Relaxed structures from a DFT study of the etch step (*O)3SiF + CH3F(g) → (*O)2SiF2 + *OCH3 (CH3F breaking the Si-O back bond) on amorphous SiO2 with 4.1 OH per nm²

They can include metastable forms, forms that only their symmetry keeps from distorting, and reference structures, such as a clean host or a free molecule. Many lattices were held, and may come from another functional. Learned potentials proposed many of the starting structures, and made any amorphous part.

A slab (1 C, 2 F, 14 H, 59 O and 29 Si atoms), relaxed in r2SCAN+rVV10 with the first 34 atoms held:
105
Lattice="12.0481 0 0 -0.1842 12.0409 0 0 0 25" pbc="T T F"
H 6.495 8.504 6
H 1.397 2.37 6.221
H 5.891 4.253 6.189
H 11.44 11.547 6.235
O 0.269 11.591 6.618
O 0.771 2.226 6.933
O 8.161 3.645 7.092
H 10.633 4.226 7.212
Si 6.606 3.958 7.436
Si 6.571 8.685 7.449
Si 0.771 0.764 7.654
O 7.192 10.182 7.744
H 2.94 4.14 7.884
Si 9.444 3.98 8.027
O 5.941 2.668 8.148
O 7.549 7.546 8.092
O 5.076 8.57 8.086
O 2.237 0.405 8.21
O 6.488 5.182 8.481
O 9.145 0.083 8.704
O 11.695 0.874 8.784
O 9.067 5.368 8.81
O 3.884 10.753 8.875
O 9.703 2.679 8.951
Si 7.654 6.183 8.968
Si 7.948 10.878 9.001
Si 3.326 0.06 9.347
Si 10.2 1.178 9.301
Si 4.285 9.267 9.312
O 8.806 9.659 9.647
O 2.968 8.441 9.835
O 6.863 11.426 10.101
O 5.329 9.28 10.562
O 2.308 11.819 10.685
Si 3.016 4.293 9.329
O 3.006 5.89 9.457
O 4.472 1.166 9.661
Si 5.365 2.517 9.67
O 4.391 3.755 9.991
O 1.816 3.574 10.15
O 7.31 6.418 10.533
Si 2.843 7.019 10.57
O 6.525 2.622 10.821
O 10.34 1.086 10.903
Si 9.198 9.464 11.215
O 1.4 6.785 11.272
O 11.735 3.267 11.538
O 10.686 9.981 11.498
O 4.132 7.024 11.573
Si 1.304 3.303 11.667
O 8.994 7.952 11.709
Si 7.106 11.481 11.704
O 9.047 3.177 11.762
Si 10.458 2.359 11.909
Si 4.957 8.4 11.909
Si 7.619 2.436 12.007
Si 7.649 7.076 11.965
Si 2.007 0.273 12.145
O 7.948 0.857 12.07
O 8.184 10.36 12.104
O 1.952 1.909 12.226
O 0.327 11.78 12.366
O 6.402 7.997 12.489
O 1.7 4.57 12.632
Si 1.163 6.116 12.741
O 5.856 11.301 12.715
Si 11.433 10.558 12.81
O 3.965 9.247 12.855
O 7.916 6.029 13.155
O 11.704 6.143 13.33
O 2.756 11.608 13.272
O 10.72 1.826 13.401
H 4.942 5.119 13.377
O 0.244 9.309 13.36
O 7.171 2.775 13.537
O 1.969 7.159 13.709
O 10.362 11.21 13.868
Si 3.358 10.261 13.966
C 4.68 5.334 14.416
Si 1.163 8.429 14.377
Si 5.95 11.253 14.365
Si 10.355 0.678 14.476
H 8.019 10.384 14.462
H 4.736 6.405 14.614
H 3.689 4.945 14.652
Si 8.235 6.435 14.72
O 9.694 7.161 14.719
Si 7.423 1.81 14.827
Si 11.185 6.557 14.847
O 6.252 0.719 14.919
O 8.809 0.977 14.874
O 2.283 9.472 14.892
O 7.143 10.259 14.851
O 4.569 10.675 14.938
F 5.607 4.692 15.248
H 7.078 8.342 15.161
O 7.107 7.391 15.349
O 0.14 7.727 15.415
O 8.437 5.095 15.607
O 11.335 0.741 15.753
H 7.656 4.581 15.844
O 11.226 5.269 15.819
H 10.339 4.936 16.033
F 7.346 2.7 16.125
H 11.436 1.568 16.231

A slab (1 C, 2 F, 14 H, 59 O and 29 Si atoms), relaxed in r2SCAN+rVV10 with the first 34 atoms held:
105
Lattice="12.0481 0 0 -0.1842 12.0409 0 0 0 25" pbc="T T F"
H 6.495 8.504 6
H 1.397 2.37 6.221
H 5.891 4.253 6.189
H 11.44 11.547 6.235
O 0.269 11.591 6.618
O 0.771 2.226 6.933
O 8.161 3.645 7.092
H 10.633 4.226 7.212
Si 6.606 3.958 7.436
Si 6.571 8.685 7.449
Si 0.771 0.764 7.654
O 7.192 10.182 7.744
H 2.94 4.14 7.884
Si 9.444 3.98 8.027
O 5.941 2.668 8.148
O 7.549 7.546 8.092
O 5.076 8.57 8.086
O 2.237 0.405 8.21
O 6.488 5.182 8.481
O 9.145 0.083 8.704
O 11.695 0.874 8.784
O 9.067 5.368 8.81
O 3.884 10.753 8.875
O 9.703 2.679 8.951
Si 7.654 6.183 8.968
Si 7.948 10.878 9.001
Si 3.326 0.06 9.347
Si 10.2 1.178 9.301
Si 4.285 9.267 9.312
O 8.806 9.659 9.647
O 2.968 8.441 9.835
O 6.863 11.426 10.101
O 5.329 9.28 10.562
O 2.308 11.819 10.685
Si 2.935 4.268 9.35
O 2.953 5.866 9.488
Si 5.34 2.523 9.643
O 4.481 1.151 9.661
O 4.309 3.708 10.001
O 1.712 3.566 10.187
O 7.342 6.474 10.52
Si 2.858 7.02 10.588
O 6.576 2.684 10.672
O 10.251 1.035 10.907
Si 9.284 9.531 11.194
O 1.449 6.792 11.353
O 10.836 9.887 11.395
O 4.17 7.022 11.557
Si 1.28 3.243 11.732
Si 7.16 11.542 11.708
O 11.719 3.046 11.798
O 8.994 8.059 11.761
O 9.039 3.135 11.916
Si 4.988 8.396 11.911
Si 10.367 2.188 12.048
Si 7.511 2.57 11.995
Si 7.69 7.118 11.952
O 8.417 10.592 12.059
Si 2.066 0.264 12.161
O 7.705 0.982 12.184
O 2.046 1.894 12.258
O 0.378 11.769 12.34
O 6.428 7.991 12.505
H 4.925 3.901 12.662
O 1.686 4.525 12.665
Si 11.648 10.401 12.694
O 5.997 11.097 12.749
Si 1.215 6.085 12.801
O 4.008 9.229 12.883
O 8.023 6.008 13.051
O 0.601 9.208 13.102
O 6.818 3.272 13.273
O 2.829 11.606 13.28
O 11.741 6.169 13.354
O 10.398 1.479 13.497
H 4.965 2.327 13.518
C 5.398 3.333 13.469
O 2.062 7.046 13.821
O 10.646 10.856 13.897
Si 3.447 10.274 13.987
Si 1.308 8.409 14.34
H 5.22 3.842 14.417
Si 6.163 10.974 14.375
H 8.039 9.751 14.496
Si 10.733 0.302 14.559
Si 8.351 6.167 14.642
O 9.701 7.074 14.787
O 7.13 9.742 14.826
Si 11.249 6.617 14.871
O 2.382 9.471 14.92
O 4.679 10.715 14.939
O 6.924 0.315 14.991
H 8.162 3.962 15.014
O 8.724 4.712 15.247
O 0.102 0.565 15.292
H 6.937 7.779 15.301
O 0.132 7.889 15.325
O 7.128 6.841 15.442
O 9.514 0.26 15.626
H 0.237 1.368 15.8
O 11.45 5.401 15.916
H 10.659 4.85 16.009
Si 8.047 0.708 16.069
F 7.982 2.271 16.248
F 7.729 0.065 17.462

A slab (1 C, 2 F, 14 H, 59 O and 29 Si atoms), relaxed in r2SCAN+rVV10 with the first 34 atoms held:
105
Lattice="12.0481 0 0 -0.1842 12.0409 0 0 0 25" pbc="T T F"
H 6.495 8.504 6
H 1.397 2.37 6.221
H 5.891 4.253 6.189
H 11.44 11.547 6.235
O 0.269 11.591 6.618
O 0.771 2.226 6.933
O 8.161 3.645 7.092
H 10.633 4.226 7.212
Si 6.606 3.958 7.436
Si 6.571 8.685 7.449
Si 0.771 0.764 7.654
O 7.192 10.182 7.744
H 2.94 4.14 7.884
Si 9.444 3.98 8.027
O 5.941 2.668 8.148
O 7.549 7.546 8.092
O 5.076 8.57 8.086
O 2.237 0.405 8.21
O 6.488 5.182 8.481
O 9.145 0.083 8.704
O 11.695 0.874 8.784
O 9.067 5.368 8.81
O 3.884 10.753 8.875
O 9.703 2.679 8.951
Si 7.654 6.183 8.968
Si 7.948 10.878 9.001
Si 3.326 0.06 9.347
Si 10.2 1.178 9.301
Si 4.285 9.267 9.312
O 8.806 9.659 9.647
O 2.968 8.441 9.835
O 6.863 11.426 10.101
O 5.329 9.28 10.562
O 2.308 11.819 10.685
Si 3.014 4.293 9.328
O 3.009 5.889 9.454
O 4.471 1.166 9.66
Si 5.363 2.516 9.667
O 4.386 3.751 9.994
O 1.809 3.58 10.147
O 7.304 6.416 10.534
Si 2.84 7.018 10.566
O 6.527 2.625 10.81
O 10.334 1.085 10.903
Si 9.203 9.466 11.214
O 1.393 6.784 11.261
O 11.732 3.267 11.542
O 10.692 9.978 11.496
O 4.125 7.024 11.574
Si 1.3 3.305 11.664
O 8.995 7.949 11.703
Si 7.103 11.464 11.717
O 9.044 3.169 11.766
Si 10.457 2.352 11.917
Si 4.948 8.403 11.907
Si 7.613 2.432 11.999
Si 7.647 7.085 11.959
Si 2.003 0.277 12.141
O 7.924 0.853 12.09
O 8.186 10.351 12.091
O 1.957 1.915 12.222
O 0.326 11.784 12.353
O 6.387 7.981 12.496
O 1.706 4.575 12.627
Si 1.162 6.121 12.731
O 5.864 11.256 12.738
Si 11.421 10.574 12.812
O 3.954 9.246 12.853
H 5.026 4.977 13.197
O 7.918 6.031 13.153
O 11.708 6.138 13.336
O 2.754 11.619 13.269
O 10.723 1.825 13.406
O 0.232 9.322 13.368
O 7.142 2.803 13.517
O 1.966 7.172 13.694
O 10.364 11.237 13.862
Si 3.358 10.274 13.96
C 4.618 4.879 14.204
H 3.758 5.533 14.339
H 4.369 3.842 14.428
Si 1.163 8.445 14.369
Si 5.97 11.238 14.396
Si 10.333 0.685 14.49
Si 8.279 6.429 14.701
O 9.721 7.157 14.733
Si 7.397 1.832 14.808
O 6.242 0.732 14.892
O 8.815 1.085 14.915
Si 11.213 6.557 14.859
O 2.285 9.48 14.888
O 4.56 10.681 14.941
H 7.25 9.447 14.994
O 7.224 10.419 14.956
F 5.61 5.291 15.123
O 7.243 7.546 15.29
H 6.338 7.226 15.386
O 0.162 7.728 15.421
O 8.459 5.102 15.611
O 11.315 0.738 15.77
H 7.722 4.502 15.777
O 11.264 5.275 15.838
H 10.384 4.92 16.039
F 7.224 2.776 16.072
H 11.335 1.532 16.308

A slab (1 C, 2 F, 14 H, 59 O and 29 Si atoms), relaxed in r2SCAN+rVV10 with the first 34 atoms held:
105
Lattice="12.0481 0 0 -0.1842 12.0409 0 0 0 25" pbc="T T F"
H 6.495 8.504 6
H 1.397 2.37 6.221
H 5.891 4.253 6.189
H 11.44 11.547 6.235
O 0.269 11.591 6.618
O 0.771 2.226 6.933
O 8.161 3.645 7.092
H 10.633 4.226 7.212
Si 6.606 3.958 7.436
Si 6.571 8.685 7.449
Si 0.771 0.764 7.654
O 7.192 10.182 7.744
H 2.94 4.14 7.884
Si 9.444 3.98 8.027
O 5.941 2.668 8.148
O 7.549 7.546 8.092
O 5.076 8.57 8.086
O 2.237 0.405 8.21
O 6.488 5.182 8.481
O 9.145 0.083 8.704
O 11.695 0.874 8.784
O 9.067 5.368 8.81
O 3.884 10.753 8.875
O 9.703 2.679 8.951
Si 7.654 6.183 8.968
Si 7.948 10.878 9.001
Si 3.326 0.06 9.347
Si 10.2 1.178 9.301
Si 4.285 9.267 9.312
O 8.806 9.659 9.647
O 2.968 8.441 9.835
O 6.863 11.426 10.101
O 5.329 9.28 10.562
O 2.308 11.819 10.685
Si 3.013 4.294 9.328
O 3.004 5.89 9.457
O 4.471 1.166 9.661
Si 5.363 2.517 9.668
O 4.385 3.753 9.994
O 1.808 3.581 10.148
O 7.303 6.419 10.532
Si 2.839 7.02 10.569
O 6.526 2.631 10.813
O 10.336 1.086 10.904
Si 9.204 9.465 11.212
O 1.395 6.788 11.27
O 11.732 3.268 11.541
O 10.694 9.979 11.488
O 4.126 7.025 11.574
Si 1.299 3.307 11.666
O 8.998 7.948 11.702
Si 7.104 11.461 11.717
O 9.046 3.166 11.776
Si 10.461 2.35 11.919
Si 4.951 8.403 11.907
Si 7.613 2.429 12.001
Si 7.65 7.084 11.958
Si 2.004 0.281 12.14
O 7.925 0.851 12.078
O 8.191 10.35 12.092
O 1.959 1.917 12.221
O 0.326 11.787 12.348
O 6.39 7.982 12.497
O 1.704 4.576 12.63
Si 1.161 6.12 12.739
O 5.871 11.251 12.744
Si 11.429 10.57 12.801
O 3.954 9.245 12.853
H 5.13 4.782 13.139
O 7.924 6.026 13.145
O 11.708 6.147 13.343
O 0.25 9.32 13.345
O 2.754 11.621 13.269
O 10.74 1.82 13.406
O 7.14 2.787 13.522
O 1.969 7.166 13.706
O 10.379 11.221 13.868
Si 3.358 10.275 13.957
C 4.648 4.853 14.115
H 3.883 5.627 14.116
H 4.24 3.891 14.424
Si 1.167 8.446 14.362
Si 5.972 11.227 14.403
Si 10.342 0.683 14.481
Si 8.283 6.408 14.698
O 9.716 7.154 14.736
Si 7.405 1.809 14.806
O 6.242 0.718 14.905
O 8.806 1.03 14.873
Si 11.214 6.567 14.868
O 2.28 9.487 14.887
O 4.557 10.676 14.942
H 7.228 9.42 14.995
O 7.216 10.393 14.965
F 5.629 5.228 15.062
O 7.234 7.511 15.296
H 6.332 7.181 15.381
O 0.151 7.757 15.416
O 8.477 5.075 15.591
O 11.312 0.9 15.754
H 7.746 4.468 15.759
O 11.307 5.31 15.867
H 10.468 4.857 16.035
F 7.264 2.746 16.078
H 11.358 0.223 16.431

A slab (1 C, 2 F, 14 H, 59 O and 29 Si atoms), relaxed in r2SCAN+rVV10 with the first 34 atoms held:
105
Lattice="12.0481 0 0 -0.1842 12.0409 0 0 0 25" pbc="T T F"
H 6.495 8.504 6
H 1.397 2.37 6.221
H 5.891 4.253 6.189
H 11.44 11.547 6.235
O 0.269 11.591 6.618
O 0.771 2.226 6.933
O 8.161 3.645 7.092
H 10.633 4.226 7.212
Si 6.606 3.958 7.436
Si 6.571 8.685 7.449
Si 0.771 0.764 7.654
O 7.192 10.182 7.744
H 2.94 4.14 7.884
Si 9.444 3.98 8.027
O 5.941 2.668 8.148
O 7.549 7.546 8.092
O 5.076 8.57 8.086
O 2.237 0.405 8.21
O 6.488 5.182 8.481
O 9.145 0.083 8.704
O 11.695 0.874 8.784
O 9.067 5.368 8.81
O 3.884 10.753 8.875
O 9.703 2.679 8.951
Si 7.654 6.183 8.968
Si 7.948 10.878 9.001
Si 3.326 0.06 9.347
Si 10.2 1.178 9.301
Si 4.285 9.267 9.312
O 8.806 9.659 9.647
O 2.968 8.441 9.835
O 6.863 11.426 10.101
O 5.329 9.28 10.562
O 2.308 11.819 10.685
Si 3.014 4.295 9.33
O 3.004 5.891 9.461
O 4.473 1.166 9.662
Si 5.365 2.518 9.671
O 4.389 3.754 9.991
O 1.813 3.579 10.153
O 7.309 6.421 10.531
Si 2.844 7.02 10.575
O 6.523 2.628 10.826
O 10.34 1.086 10.902
Si 9.198 9.464 11.213
O 1.403 6.79 11.281
O 11.734 3.265 11.542
O 10.688 9.98 11.486
O 4.133 7.025 11.577
Si 1.302 3.306 11.67
O 8.994 7.953 11.711
Si 7.106 11.482 11.704
O 9.05 3.175 11.769
Si 10.46 2.354 11.914
Si 4.958 8.401 11.91
Si 7.62 2.435 12.009
Si 7.649 7.076 11.964
Si 2.008 0.279 12.142
O 7.952 0.857 12.057
O 8.184 10.36 12.106
O 1.957 1.913 12.224
O 0.326 11.787 12.355
O 6.404 7.999 12.491
O 1.694 4.573 12.636
Si 1.161 6.12 12.748
O 5.857 11.306 12.717
Si 11.444 10.554 12.792
O 3.965 9.25 12.855
O 7.916 6.023 13.149
O 11.7 6.161 13.333
O 0.271 9.31 13.325
O 2.753 11.612 13.272
O 10.728 1.812 13.401
H 5.039 4.873 13.375
O 7.175 2.762 13.542
O 1.972 7.155 13.722
O 10.38 11.189 13.869
Si 3.356 10.266 13.963
C 4.708 5.152 14.378
Si 1.168 8.435 14.366
H 7.99 10.339 14.397
Si 5.947 11.252 14.367
Si 10.356 0.666 14.468
H 4.726 6.236 14.503
H 3.713 4.753 14.581
Si 8.234 6.418 14.718
O 9.683 7.163 14.72
O 8.797 0.917 14.836
Si 7.434 1.789 14.827
O 7.137 10.249 14.843
O 6.248 0.714 14.933
Si 11.181 6.577 14.852
O 2.281 9.48 14.893
O 4.565 10.678 14.94
H 7.05 8.307 15.16
F 5.595 4.59 15.305
O 7.093 7.357 15.351
O 0.122 7.769 15.404
O 8.446 5.075 15.591
O 11.321 0.896 15.738
H 7.672 4.551 15.829
O 11.267 5.314 15.844
H 10.417 4.89 16.032
F 7.401 2.67 16.131
H 11.373 0.236 16.431

A slab (1 C, 2 F, 14 H, 59 O and 29 Si atoms), relaxed in r2SCAN+rVV10 with the first 34 atoms held:
105
Lattice="12.0481 0 0 -0.1842 12.0409 0 0 0 25" pbc="T T F"
H 6.495 8.504 6
H 1.397 2.37 6.221
H 5.891 4.253 6.189
H 11.44 11.547 6.235
O 0.269 11.591 6.618
O 0.771 2.226 6.933
O 8.161 3.645 7.092
H 10.633 4.226 7.212
Si 6.606 3.958 7.436
Si 6.571 8.685 7.449
Si 0.771 0.764 7.654
O 7.192 10.182 7.744
H 2.94 4.14 7.884
Si 9.444 3.98 8.027
O 5.941 2.668 8.148
O 7.549 7.546 8.092
O 5.076 8.57 8.086
O 2.237 0.405 8.21
O 6.488 5.182 8.481
O 9.145 0.083 8.704
O 11.695 0.874 8.784
O 9.067 5.368 8.81
O 3.884 10.753 8.875
O 9.703 2.679 8.951
Si 7.654 6.183 8.968
Si 7.948 10.878 9.001
Si 3.326 0.06 9.347
Si 10.2 1.178 9.301
Si 4.285 9.267 9.312
O 8.806 9.659 9.647
O 2.968 8.441 9.835
O 6.863 11.426 10.101
O 5.329 9.28 10.562
O 2.308 11.819 10.685
Si 3.015 4.293 9.329
O 3.001 5.889 9.458
O 4.472 1.166 9.661
Si 5.365 2.518 9.67
O 4.39 3.755 9.99
O 1.816 3.573 10.152
O 7.31 6.419 10.532
Si 2.844 7.019 10.571
O 6.525 2.62 10.82
O 10.34 1.086 10.903
Si 9.198 9.464 11.215
O 1.404 6.787 11.279
O 11.735 3.266 11.54
O 10.686 9.98 11.5
O 4.135 7.023 11.571
Si 1.304 3.302 11.669
O 8.994 7.952 11.709
Si 7.106 11.482 11.704
O 9.046 3.177 11.759
Si 10.457 2.359 11.909
Si 4.958 8.399 11.909
Si 7.618 2.437 12.007
Si 7.649 7.076 11.964
Si 2.007 0.272 12.145
O 7.948 0.856 12.071
O 8.183 10.36 12.104
O 1.951 1.907 12.227
O 0.327 11.778 12.367
O 6.403 7.997 12.49
O 1.701 4.569 12.635
Si 1.167 6.115 12.746
O 5.855 11.3 12.714
Si 11.432 10.558 12.812
O 3.963 9.245 12.854
O 7.918 6.029 13.154
O 11.706 6.143 13.334
O 2.756 11.606 13.273
O 10.716 1.826 13.401
O 0.243 9.308 13.364
O 7.174 2.774 13.537
H 4.453 5.533 13.716
O 1.971 7.155 13.719
O 10.36 11.211 13.87
Si 3.358 10.259 13.965
Si 1.163 8.428 14.38
H 8.017 10.378 14.449
Si 5.95 11.251 14.363
Si 10.353 0.679 14.478
Si 8.231 6.433 14.719
O 9.692 7.158 14.722
Si 7.421 1.81 14.827
C 4.493 5.518 14.807
Si 11.183 6.557 14.85
O 7.145 10.258 14.847
O 6.253 0.716 14.918
O 8.81 0.982 14.884
O 2.284 9.47 14.895
O 4.571 10.671 14.938
F 5.593 4.736 15.191
H 3.592 5.06 15.218
H 4.637 6.524 15.2
H 7.081 8.345 15.156
O 7.108 7.394 15.35
O 0.139 7.726 15.418
O 8.431 5.095 15.61
O 11.338 0.743 15.753
H 7.652 4.579 15.848
O 11.224 5.269 15.823
H 10.336 4.935 16.035
F 7.328 2.705 16.121
H 11.438 1.571 16.229

A slab (1 C, 2 F, 14 H, 59 O and 29 Si atoms), relaxed in r2SCAN+rVV10 with the first 34 atoms held:
105
Lattice="12.0481 0 0 -0.1842 12.0409 0 0 0 25" pbc="T T F"
H 6.495 8.504 6
H 1.397 2.37 6.221
H 5.891 4.253 6.189
H 11.44 11.547 6.235
O 0.269 11.591 6.618
O 0.771 2.226 6.933
O 8.161 3.645 7.092
H 10.633 4.226 7.212
Si 6.606 3.958 7.436
Si 6.571 8.685 7.449
Si 0.771 0.764 7.654
O 7.192 10.182 7.744
H 2.94 4.14 7.884
Si 9.444 3.98 8.027
O 5.941 2.668 8.148
O 7.549 7.546 8.092
O 5.076 8.57 8.086
O 2.237 0.405 8.21
O 6.488 5.182 8.481
O 9.145 0.083 8.704
O 11.695 0.874 8.784
O 9.067 5.368 8.81
O 3.884 10.753 8.875
O 9.703 2.679 8.951
Si 7.654 6.183 8.968
Si 7.948 10.878 9.001
Si 3.326 0.06 9.347
Si 10.2 1.178 9.301
Si 4.285 9.267 9.312
O 8.806 9.659 9.647
O 2.968 8.441 9.835
O 6.863 11.426 10.101
O 5.329 9.28 10.562
O 2.308 11.819 10.685
Si 2.93 4.267 9.351
O 2.955 5.865 9.493
Si 5.339 2.523 9.642
O 4.483 1.149 9.662
O 4.3 3.701 10.004
O 1.698 3.577 10.185
O 7.352 6.484 10.523
Si 2.862 7.022 10.589
O 6.579 2.697 10.665
O 10.244 1.04 10.906
Si 9.301 9.545 11.19
O 1.453 6.797 11.357
O 10.859 9.883 11.369
O 4.171 7.026 11.562
Si 1.273 3.244 11.731
Si 7.162 11.52 11.716
O 11.713 3.046 11.81
O 9.007 8.075 11.763
O 9.028 3.12 11.944
Si 4.99 8.402 11.913
Si 7.501 2.554 11.993
Si 7.704 7.139 11.951
O 8.464 10.632 12.035
Si 10.366 2.176 12.063
Si 2.062 0.276 12.153
O 7.654 0.971 12.193
O 2.054 1.904 12.247
O 0.372 11.787 12.317
O 6.43 7.992 12.512
O 1.697 4.524 12.665
Si 11.661 10.407 12.668
H 4.778 3.541 12.755
Si 1.22 6.08 12.796
O 6.03 11.021 12.766
O 4.003 9.223 12.891
O 8.052 6.026 13.047
O 0.641 9.218 13.046
O 6.777 3.244 13.27
O 2.821 11.617 13.273
O 11.748 6.142 13.363
O 10.406 1.442 13.492
H 5.135 1.972 13.55
C 5.377 3.041 13.522
O 2.051 7.041 13.837
O 10.689 10.834 13.895
Si 3.449 10.292 13.979
Si 1.303 8.432 14.306
Si 6.195 10.889 14.401
H 5.151 3.477 14.495
Si 10.765 0.284 14.561
Si 8.356 6.034 14.638
H 7.873 3.888 14.738
H 7.009 8.765 14.841
Si 11.336 6.553 14.91
O 2.371 9.488 14.912
O 7.172 9.722 14.898
O 4.666 10.744 14.93
O 7.009 0.213 15.005
O 9.754 6.788 14.964
O 0.128 0.716 15.237
O 8.43 4.535 15.202
O 7.156 6.946 15.299
O 0.105 7.935 15.284
O 9.602 0.211 15.678
O 11.717 5.383 15.96
H 0.388 0.287 16.055
Si 8.106 0.534 16.134
H 0.561 5.347 16.311
H 7.127 6.966 16.261
F 7.956 2.059 16.485
F 7.623 11.77 17.45

A slab (1 C, 2 F, 14 H, 59 O and 29 Si atoms), relaxed in r2SCAN+rVV10 with the first 34 atoms held:
105
Lattice="12.0481 0 0 -0.1842 12.0409 0 0 0 25" pbc="T T F"
H 6.495 8.504 6
H 1.397 2.37 6.221
H 5.891 4.253 6.189
H 11.44 11.547 6.235
O 0.269 11.591 6.618
O 0.771 2.226 6.933
O 8.161 3.645 7.092
H 10.633 4.226 7.212
Si 6.606 3.958 7.436
Si 6.571 8.685 7.449
Si 0.771 0.764 7.654
O 7.192 10.182 7.744
H 2.94 4.14 7.884
Si 9.444 3.98 8.027
O 5.941 2.668 8.148
O 7.549 7.546 8.092
O 5.076 8.57 8.086
O 2.237 0.405 8.21
O 6.488 5.182 8.481
O 9.145 0.083 8.704
O 11.695 0.874 8.784
O 9.067 5.368 8.81
O 3.884 10.753 8.875
O 9.703 2.679 8.951
Si 7.654 6.183 8.968
Si 7.948 10.878 9.001
Si 3.326 0.06 9.347
Si 10.2 1.178 9.301
Si 4.285 9.267 9.312
O 8.806 9.659 9.647
O 2.968 8.441 9.835
O 6.863 11.426 10.101
O 5.329 9.28 10.562
O 2.308 11.819 10.685
Si 2.93 4.267 9.351
O 2.952 5.865 9.493
Si 5.339 2.524 9.642
O 4.482 1.15 9.662
O 4.302 3.703 10.003
O 1.699 3.575 10.186
O 7.352 6.484 10.523
Si 2.862 7.022 10.588
O 6.58 2.697 10.665
O 10.245 1.039 10.906
Si 9.3 9.545 11.19
O 1.453 6.797 11.357
O 10.859 9.883 11.368
O 4.171 7.026 11.561
Si 1.274 3.243 11.732
Si 7.162 11.52 11.716
O 11.715 3.045 11.811
O 9.006 8.075 11.764
O 9.03 3.119 11.944
Si 4.99 8.402 11.912
Si 7.503 2.554 11.991
Si 7.704 7.138 11.951
O 8.463 10.632 12.035
Si 10.367 2.174 12.063
Si 2.062 0.275 12.154
O 7.654 0.972 12.193
O 2.055 1.903 12.248
O 0.373 11.785 12.318
O 6.43 7.992 12.511
O 1.696 4.524 12.664
Si 11.66 10.406 12.668
H 4.786 3.597 12.785
Si 1.219 6.08 12.795
O 6.029 11.022 12.766
O 4.002 9.222 12.891
O 8.052 6.026 13.047
O 0.639 9.217 13.047
O 6.783 3.247 13.269
O 2.821 11.616 13.274
O 11.747 6.141 13.363
O 10.407 1.441 13.493
H 5.124 1.986 13.495
C 5.382 3.051 13.521
O 2.05 7.04 13.838
O 10.687 10.834 13.895
Si 3.448 10.29 13.979
Si 1.302 8.431 14.307
Si 6.194 10.886 14.4
H 5.17 3.438 14.517
Si 10.765 0.283 14.561
Si 8.355 6.031 14.638
H 7.873 3.886 14.727
H 7.008 8.762 14.836
Si 11.335 6.55 14.91
O 2.369 9.488 14.912
O 7.171 9.718 14.895
O 4.666 10.743 14.931
O 7.009 0.209 15.007
O 9.752 6.785 14.967
O 0.129 0.712 15.237
O 8.427 4.53 15.199
O 7.153 6.94 15.299
O 0.104 7.932 15.284
O 9.602 0.211 15.679
H 0.397 0.268 16.044
O 11.712 5.378 15.959
Si 8.106 0.525 16.138
H 0.565 5.309 16.278
H 7.128 6.969 16.26
F 7.95 2.045 16.503
F 7.628 11.747 17.449

A slab (1 C, 2 F, 14 H, 59 O and 29 Si atoms), relaxed in r2SCAN+rVV10 with the first 34 atoms held:
105
Lattice="12.0481 0 0 -0.1842 12.0409 0 0 0 25" pbc="T T F"
H 6.495 8.504 6
H 1.397 2.37 6.221
H 5.891 4.253 6.189
H 11.44 11.547 6.235
O 0.269 11.591 6.618
O 0.771 2.226 6.933
O 8.161 3.645 7.092
H 10.633 4.226 7.212
Si 6.606 3.958 7.436
Si 6.571 8.685 7.449
Si 0.771 0.764 7.654
O 7.192 10.182 7.744
H 2.94 4.14 7.884
Si 9.444 3.98 8.027
O 5.941 2.668 8.148
O 7.549 7.546 8.092
O 5.076 8.57 8.086
O 2.237 0.405 8.21
O 6.488 5.182 8.481
O 9.145 0.083 8.704
O 11.695 0.874 8.784
O 9.067 5.368 8.81
O 3.884 10.753 8.875
O 9.703 2.679 8.951
Si 7.654 6.183 8.968
Si 7.948 10.878 9.001
Si 3.326 0.06 9.347
Si 10.2 1.178 9.301
Si 4.285 9.267 9.312
O 8.806 9.659 9.647
O 2.968 8.441 9.835
O 6.863 11.426 10.101
O 5.329 9.28 10.562
O 2.308 11.819 10.685
Si 2.937 4.27 9.35
O 2.959 5.868 9.488
Si 5.342 2.523 9.644
O 4.482 1.151 9.662
O 4.311 3.709 10.002
O 1.714 3.573 10.189
O 7.34 6.476 10.519
Si 2.859 7.02 10.589
O 6.577 2.684 10.678
O 10.255 1.028 10.906
Si 9.284 9.529 11.193
O 1.452 6.791 11.354
O 10.836 9.894 11.383
O 4.172 7.023 11.559
Si 1.286 3.245 11.736
Si 7.16 11.541 11.708
O 11.728 3.037 11.8
O 9 8.056 11.759
O 9.053 3.128 11.915
Si 4.99 8.396 11.911
Si 7.524 2.566 11.993
Si 7.692 7.119 11.95
Si 10.378 2.177 12.051
O 8.411 10.583 12.063
Si 2.069 0.272 12.159
O 7.716 0.978 12.182
O 2.061 1.9 12.252
O 0.378 11.779 12.342
O 6.432 7.998 12.504
H 4.949 3.9 12.706
O 1.687 4.528 12.669
Si 11.654 10.403 12.678
Si 1.214 6.086 12.803
O 5.993 11.11 12.753
O 4.011 9.23 12.886
O 8.018 6.007 13.048
O 0.62 9.214 13.07
O 6.851 3.267 13.28
O 2.831 11.613 13.278
O 11.738 6.179 13.35
O 10.411 1.458 13.493
C 5.436 3.33 13.503
H 5.002 2.325 13.557
O 2.061 7.05 13.823
O 10.654 10.834 13.891
Si 3.448 10.28 13.982
Si 1.306 8.418 14.321
Si 6.156 10.988 14.379
H 5.274 3.837 14.454
H 8.03 9.769 14.475
Si 10.723 0.284 14.557
Si 8.348 6.168 14.64
O 9.695 7.082 14.78
O 7.131 9.762 14.83
Si 11.244 6.635 14.864
O 2.369 9.488 14.913
O 4.672 10.719 14.943
O 6.899 0.334 15.002
H 8.181 3.962 14.955
O 8.718 4.713 15.241
O 0.047 0.706 15.304
H 6.949 7.79 15.303
O 0.117 7.923 15.303
O 7.124 6.847 15.434
O 9.488 0.179 15.601
O 11.476 5.448 15.93
H 10.742 4.822 15.999
H 0.341 0.195 16.062
Si 8.049 0.698 16.064
F 8.048 2.261 16.229
F 7.722 0.078 17.466
